Relaxed surfaces of Ir7Os3Al11 (R3m)

Miller indices refer to the conventional cell with roughly a = 4.2 Å, c = 56.6 Å. A slab's termination, or an adsorbate's site, needn't be the most stable one. Unless it was free, the lattice is the bulk crystal's, which may come from another functional.

A (0001) slab (11 Al, 7 Ir and 3 Os atoms), relaxed in r2SCAN with the first 11 atoms held:
21
Lattice="4.2264 0 0 -2.1132 3.6602 0 0 0 31.6899" pbc="T T F"
Al 0 0 6.046
Ir 0 2.44 6.862
Al 2.113 1.22 7.612
Os 0 0 8.593
Al 0 2.44 9.397
Ir 2.113 1.22 10.283
Al 0 0 11.134
Ir 0 2.44 12.002
Al 2.113 1.22 12.879
Os 0 0 13.733
Al 0 2.44 14.577
Ir 2.113 1.22 15.478
Al 0 0 16.307
Ir 0 2.44 17.18
Al 2.113 1.22 18.055
Ir 0 0 18.884
Al 0 2.44 19.796
Os 2.113 1.22 20.586
Al 0 0 21.574
Ir 0 2.44 22.326
Al 2.113 1.22 23.145

A (0001) slab with CO added as an adsorbate (33 Al, 1 C, 21 Ir, 1 O and 9 Os atoms), relaxed in r2SCAN with the first 33 atoms held:
65
Lattice="0 7.3204 0 -6.3397 3.6602 0 0 0 31.6899" pbc="T T F"
Al -2.113 1.22 6.036
Al -4.226 4.88 6.036
Al 0 4.88 6.036
Ir -4.226 2.44 6.858
Ir 0 2.44 6.858
Ir -2.113 6.1 6.858
Al 0 0 7.607
Al -2.113 3.66 7.607
Al -4.226 7.32 7.607
Os -2.113 1.22 8.593
Os -4.226 4.88 8.593
Os 0 4.88 8.593
Al -4.226 2.44 9.387
Al 0 2.44 9.387
Al -2.113 6.1 9.387
Ir 0 0 10.298
Ir -2.113 3.66 10.298
Ir -4.226 7.32 10.298
Al -2.113 1.22 11.117
Al -4.226 4.88 11.117
Al 0 4.88 11.117
Ir -4.226 2.44 12.008
Ir 0 2.44 12.008
Ir -2.113 6.1 12.008
Al 0 0 12.886
Al -2.113 3.66 12.886
Al -4.226 7.32 12.886
Ir -2.113 1.22 13.707
Ir -4.226 4.88 13.707
Ir 0 4.88 13.707
Al -4.226 2.44 14.613
Al 0 2.44 14.613
Al -2.113 6.1 14.613
Os 0 0.003 15.451
Os -2.111 3.659 15.451
Os -4.229 7.319 15.451
Al -4.223 4.878 16.313
Al 0 4.884 16.313
Al -2.117 8.539 16.313
Ir -4.226 2.44 17.185
Ir 0 2.44 17.185
Ir -2.113 6.1 17.185
Al 0 0.001 18.037
Al -2.113 3.66 18.037
Al -4.227 7.32 18.037
Ir -4.22 4.876 18.901
Ir 0 4.888 18.901
Ir -2.12 8.537 18.901
Al -4.226 2.44 19.788
Al 0 2.44 19.786
Al -2.113 6.1 19.788
Os 0 0.026 20.597
Os -2.09 3.647 20.597
Os -4.249 7.307 20.597
Al -2.102 1.226 21.556
Al -4.238 4.887 21.556
Al 0 4.867 21.556
Ir -4.226 2.44 22.321
Ir -2.113 6.1 22.321
Ir 0 2.44 22.545
Al -2.239 3.733 23.123
Al 0 7.174 23.123
Al -4.101 7.393 23.123
C 0 2.435 24.407
O 0 2.432 25.566

A (0001) slab with CO added as an adsorbate (33 Al, 1 C, 21 Ir, 1 O and 9 Os atoms), relaxed in r2SCAN with the first 33 atoms held:
65
Lattice="0 7.3204 0 -6.3397 3.6602 0 0 0 31.6899" pbc="T T F"
Al 0 0 6.046
Al -2.113 3.66 6.046
Al -4.226 7.32 6.046
Ir -4.226 2.44 6.862
Ir 0 2.44 6.862
Ir -2.113 6.1 6.862
Al -2.113 1.22 7.612
Al -4.226 4.88 7.612
Al 0 4.88 7.612
Os 0 0 8.593
Os -2.113 3.66 8.593
Os -4.226 7.32 8.593
Al -4.226 2.44 9.397
Al 0 2.44 9.397
Al -2.113 6.1 9.397
Ir -2.113 1.22 10.283
Ir -4.226 4.88 10.283
Ir 0 4.88 10.283
Al 0 0 11.134
Al -2.113 3.66 11.134
Al -4.226 7.32 11.134
Ir -4.226 2.44 12.002
Ir 0 2.44 12.002
Ir -2.113 6.1 12.002
Al -2.113 1.22 12.879
Al -4.226 4.88 12.879
Al 0 4.88 12.879
Os 0 0 13.733
Os -2.113 3.66 13.733
Os -4.226 7.32 13.733
Al -4.226 2.44 14.577
Al 0 2.44 14.577
Al -2.113 6.1 14.577
Ir -2.112 1.221 15.476
Ir -4.228 4.881 15.476
Ir 0 4.878 15.476
Al -2.115 3.661 16.305
Al -4.224 7.322 16.305
Al 0 7.318 16.305
Ir -4.226 2.44 17.176
Ir 0 2.44 17.178
Ir -2.113 6.1 17.176
Al -2.112 1.221 18.053
Al -4.227 4.881 18.053
Al 0 4.879 18.053
Ir -2.12 3.664 18.883
Ir -4.219 7.324 18.883
Ir 0 7.312 18.883
Al -4.226 2.44 19.794
Al 0 2.44 19.791
Al -2.113 6.1 19.794
Os -2.091 1.233 20.594
Os -4.248 4.893 20.594
Os 0 4.855 20.594
Al 0 0.013 21.558
Al -2.102 3.654 21.558
Al -4.237 7.314 21.558
Ir -4.226 2.44 22.321
Ir -2.113 6.1 22.321
Ir 0 2.44 22.536
Al -4.097 4.805 23.126
Al 0 5.029 23.126
Al -2.243 8.466 23.126
C 0 2.438 24.399
O 0 2.437 25.558
